Relaxed crystal structures

RbFeF4 (I41/a), relaxed in r2SCAN+U:
{"group": "I4_1/a", "origin": 2, "cell": {"a": 5.887, "c": 12.245}, "sites": [["Fe", "4a", 0, 0.25, 0.125], ["Rb", "4b", 0, 0.25, 0.625], ["F", "16f", 0.1518, 0.0402, 0.2077]]}
